Relaxed surfaces of TeAl2O6 (P42/mnm)

Miller indices refer to the conventional cell with roughly a = 4.4 Å, c = 8.7 Å. A slab's termination, or an adsorbate's site, needn't be the most stable one. Unless it was free, the lattice is the bulk crystal's, which may come from another functional.

A (110) slab (24 Al, 72 O and 12 Te atoms), relaxed in r2SCAN+rVV10 with the first 36 atoms held:
108
Lattice="6.2841 0 0 0 8.7162 0 0 0 32.4404" pbc="T T F"
O 0 0 13.434
O 0 2.893 13.414
O 0 5.823 13.414
Te 3.142 0 14.649
Al 0 1.44 14.649
O 1.907 1.465 14.649
O 4.377 1.465 14.649
Al 3.142 2.918 14.649
Te 0 4.358 14.649
O 1.927 4.358 14.649
O 4.357 4.358 14.649
Al 3.142 5.798 14.649
Al 0 7.277 14.649
O 1.907 7.252 14.649
O 4.377 7.252 14.649
O 0 0 15.864
O 0 2.893 15.884
O 0 5.823 15.884
O 3.142 0 16.576
O 3.142 2.893 16.556
O 3.142 5.823 16.556
Te 0 0 17.791
Al 3.142 1.44 17.791
O 1.235 1.465 17.791
O 5.049 1.465 17.791
Al 0 2.918 17.791
O 1.215 4.358 17.791
Te 3.142 4.358 17.791
O 5.069 4.358 17.791
Al 0 5.798 17.791
O 1.235 7.252 17.791
Al 3.142 7.277 17.791
O 5.049 7.252 17.791
O 3.142 0 19.006
O 3.142 2.893 19.026
O 3.142 5.823 19.026
O 0 0 7.121
O 0 2.914 7.058
O 0 5.802 7.058
Al 0 1.412 8.113
Al 0 7.304 8.113
O 1.956 1.487 8.235
O 4.329 1.487 8.235
Te 0 4.358 8.219
O 1.987 4.358 8.247
O 4.297 4.358 8.247
O 1.956 7.229 8.235
O 4.329 7.229 8.235
Te 3.142 0 8.46
Al 3.142 2.951 8.51
Al 3.142 5.765 8.51
O 0 2.906 9.55
O 0 5.81 9.55
O 0 0 9.573
O 3.142 0 10.317
O 3.142 2.889 10.311
O 3.142 5.827 10.311
Al 0 2.913 11.443
Al 0 5.803 11.443
Te 0 0 11.476
O 1.248 1.473 11.512
O 5.036 1.473 11.512
O 1.228 4.358 11.505
O 5.056 4.358 11.505
O 1.248 7.243 11.512
O 5.036 7.243 11.512
Al 3.142 1.448 11.569
Te 3.142 4.358 11.558
Al 3.142 7.268 11.569
O 3.142 0 12.727
O 3.142 2.893 12.767
O 3.142 5.823 12.767
O 0 0 19.714
O 0 2.893 19.674
O 0 5.823 19.674
Al 0 1.448 20.872
O 1.894 1.473 20.928
O 4.39 1.473 20.928
Te 0 4.358 20.882
O 1.914 4.358 20.936
O 4.37 4.358 20.936
O 1.894 7.243 20.928
O 4.39 7.243 20.928
Al 0 7.268 20.872
Te 3.142 0 20.965
Al 3.142 2.913 20.997
Al 3.142 5.803 20.997
O 0 0 22.124
O 0 2.889 22.129
O 0 5.827 22.129
O 3.142 0 22.867
O 3.142 2.906 22.89
O 3.142 5.81 22.89
Al 0 2.951 23.93
Al 0 5.765 23.93
Te 0 0 23.98
O 1.186 1.487 24.206
O 5.098 1.487 24.206
O 1.155 4.358 24.193
Te 3.142 4.358 24.222
O 5.129 4.358 24.193
O 1.186 7.229 24.206
O 5.098 7.229 24.206
Al 3.142 1.412 24.327
Al 3.142 7.304 24.327
O 3.142 0 25.319
O 3.142 2.914 25.383
O 3.142 5.802 25.383
